Relaxed structures from a DFT study of the Σ3 (22-1)/(001)[1-10] asymmetric tilt grain boundary in bcc Ta

They can include metastable forms and reference structures, such as a clean host or a free molecule. Learned potentials proposed many of the starting structures, and made any amorphous part.

One form of the boundary (Ta48), relaxed in r2SCAN:
48
Lattice="4.6737 0 0 -2.3369 7.0106 0.0098 0 0.0828 26.6214" pbc="T T T"
Ta 0 0 0
Ta 2.337 1.562 0.531
Ta 0 3.101 1.118
Ta 2.337 4.667 1.64
Ta 0 6.24 2.212
Ta 0 0.771 2.753
Ta 2.337 2.333 3.312
Ta 0 3.9 3.861
Ta 2.337 5.392 4.357
Ta 0 6.989 4.984
Ta 0 1.65 5.445
Ta 2.337 3.023 6.174
Ta 0 4.659 6.654
Ta 2.337 6.5 6.878
Ta 2.337 0.22 8.218
Ta 0 2.369 8.3
Ta 2.337 4.557 8.534
Ta 0 0.091 9.961
Ta 2.337 2.36 10.048
Ta 0 4.757 10.022
Ta 2.337 0.065 11.641
Ta 2.337 4.755 11.64
Ta 0 2.387 11.661
Ta 0 0.06 13.311
Ta 2.337 2.395 13.329
Ta 0 4.736 13.292
Ta 2.337 0.055 14.97
Ta 0 2.376 14.981
Ta 2.337 4.744 14.96
Ta 2.337 2.374 16.599
Ta 0 4.771 16.573
Ta 2.337 7.04 16.66
Ta 0 2.574 18.087
Ta 2.337 4.761 18.322
Ta 0 6.91 18.403
Ta 0 0.631 19.743
Ta 2.337 2.472 19.967
Ta 0 4.108 20.448
Ta 2.337 5.481 21.176
Ta 2.337 0.141 21.637
Ta 0 1.738 22.264
Ta 2.337 3.231 22.761
Ta 0 4.798 23.31
Ta 2.337 6.36 23.868
Ta 2.337 0.89 24.409
Ta 0 2.463 24.981
Ta 2.337 4.03 25.503
Ta 0 5.568 26.09

One form of the boundary (Ta48), relaxed in r2SCAN:
48
Lattice="4.6737 0 0 -2.3369 7.0106 0.0021 -2.3369 7.1061 26.6252" pbc="T T T"
Ta 2.337 0 0
Ta 0 1.579 0.545
Ta 2.337 3.105 1.104
Ta 0 4.668 1.653
Ta 2.337 6.238 2.205
Ta 2.337 0.722 2.704
Ta 0 2.317 3.318
Ta 2.337 3.99 3.792
Ta 0 5.363 4.524
Ta 2.337 6.994 5.009
Ta 2.337 1.827 5.224
Ta 0 2.546 6.573
Ta 2.337 4.696 6.645
Ta 0 6.897 6.884
Ta 2.337 2.417 8.315
Ta 0 4.695 8.385
Ta -2.337 7.091 8.365
Ta 2.337 4.724 9.993
Ta 0 7.086 9.993
Ta -2.337 9.408 9.993
Ta 0 9.414 11.648
Ta 0 4.73 11.662
Ta -2.337 7.054 11.654
Ta 2.337 4.721 13.321
Ta 0 7.062 13.312
Ta -2.337 9.404 13.3
Ta 0 4.71 14.973
Ta -2.337 7.071 14.967
Ta 0 9.395 14.959
Ta 2.337 4.717 16.628
Ta 0 7.039 16.628
Ta -2.337 9.4 16.627
Ta 0 9.429 18.236
Ta 2.337 7.034 18.256
Ta -2.337 11.708 18.306
Ta 0 7.228 19.737
Ta -2.337 9.429 19.976
Ta 0 11.578 20.048
Ta -2.337 12.298 21.397
Ta -2.337 7.131 21.612
Ta 0 8.761 22.097
Ta -2.337 10.135 22.829
Ta 0 11.808 23.303
Ta 0 6.392 23.915
Ta -2.337 7.886 24.416
Ta 0 9.456 24.968
Ta -2.337 11.02 25.517
Ta 0 12.546 26.075

One form of the boundary (Ta96), relaxed in r2SCAN:
96
Lattice="4.6737 0 0 0 14.0212 0.0076 0 0.0084 26.6847" pbc="T T T"
Ta 3.505 0.787 0.229
Ta 1.168 7.788 0.277
Ta 1.168 2.351 0.766
Ta 3.505 9.327 0.902
Ta 3.505 3.907 1.303
Ta 1.168 10.873 1.448
Ta 1.168 5.48 1.898
Ta 3.505 12.429 1.957
Ta 3.505 7.037 2.503
Ta 1.168 13.999 2.474
Ta 3.505 1.532 2.897
Ta 1.168 8.546 3.121
Ta 1.168 3.131 3.511
Ta 3.505 10.095 3.697
Ta 3.505 4.762 3.999
Ta 1.168 11.628 4.202
Ta 3.505 13.188 4.642
Ta 1.168 6.168 4.817
Ta 1.168 0.808 5.145
Ta 3.505 7.789 5.273
Ta 3.505 2.591 5.432
Ta 1.168 9.202 5.976
Ta 3.505 10.78 6.501
Ta 1.168 3.627 6.584
Ta 3.505 5.556 6.715
Ta 1.168 12.618 6.843
Ta 3.505 0.629 7.037
Ta 1.168 6.087 8.165
Ta 3.505 8.319 8.151
Ta 1.168 1.16 8.444
Ta 3.505 3.459 8.376
Ta 1.168 10.452 8.485
Ta 3.505 12.662 8.656
Ta 3.505 5.951 9.849
Ta 1.168 3.59 9.946
Ta 1.168 8.214 10.015
Ta 3.505 1.199 10.064
Ta 3.505 10.42 10.136
Ta 1.168 12.836 10.166
Ta 3.505 3.597 11.582
Ta 1.168 5.903 11.58
Ta 1.168 1.211 11.695
Ta 3.505 8.157 11.691
Ta 1.168 10.48 11.769
Ta 3.505 12.823 11.779
Ta 3.505 1.216 13.299
Ta 1.168 3.595 13.256
Ta 3.505 5.878 13.294
Ta 1.168 8.166 13.391
Ta 3.505 10.449 13.429
Ta 1.168 12.828 13.386
Ta 1.168 1.221 14.906
Ta 3.505 3.564 14.916
Ta 1.168 5.887 14.994
Ta 3.505 12.833 14.99
Ta 3.505 8.141 15.105
Ta 1.168 10.447 15.103
Ta 3.505 1.208 16.519
Ta 1.168 3.624 16.549
Ta 1.168 12.845 16.62
Ta 3.505 5.83 16.669
Ta 3.505 10.454 16.739
Ta 1.168 8.093 16.836
Ta 1.168 1.382 18.029
Ta 3.505 3.592 18.2
Ta 3.505 12.884 18.24
Ta 1.168 10.585 18.309
Ta 1.168 5.725 18.534
Ta 3.505 7.957 18.52
Ta 1.168 13.415 19.647
Ta 3.505 1.426 19.842
Ta 1.168 8.488 19.97
Ta 3.505 10.417 20.101
Ta 1.168 3.264 20.183
Ta 3.505 4.842 20.708
Ta 1.168 11.453 21.253
Ta 1.168 6.255 21.412
Ta 3.505 13.236 21.54
Ta 3.505 7.876 21.868
Ta 1.168 0.856 22.043
Ta 3.505 2.416 22.482
Ta 1.168 9.283 22.685
Ta 1.168 3.949 22.988
Ta 3.505 10.913 23.174
Ta 3.505 5.498 23.564
Ta 1.168 12.512 23.787
Ta 3.505 0.045 24.211
Ta 1.168 7.008 24.182
Ta 1.168 1.615 24.728
Ta 3.505 8.564 24.786
Ta 3.505 3.171 25.236
Ta 1.168 10.137 25.381
Ta 1.168 4.717 25.783
Ta 3.505 11.693 25.919
Ta 3.505 6.256 26.408
Ta 1.168 13.257 26.455
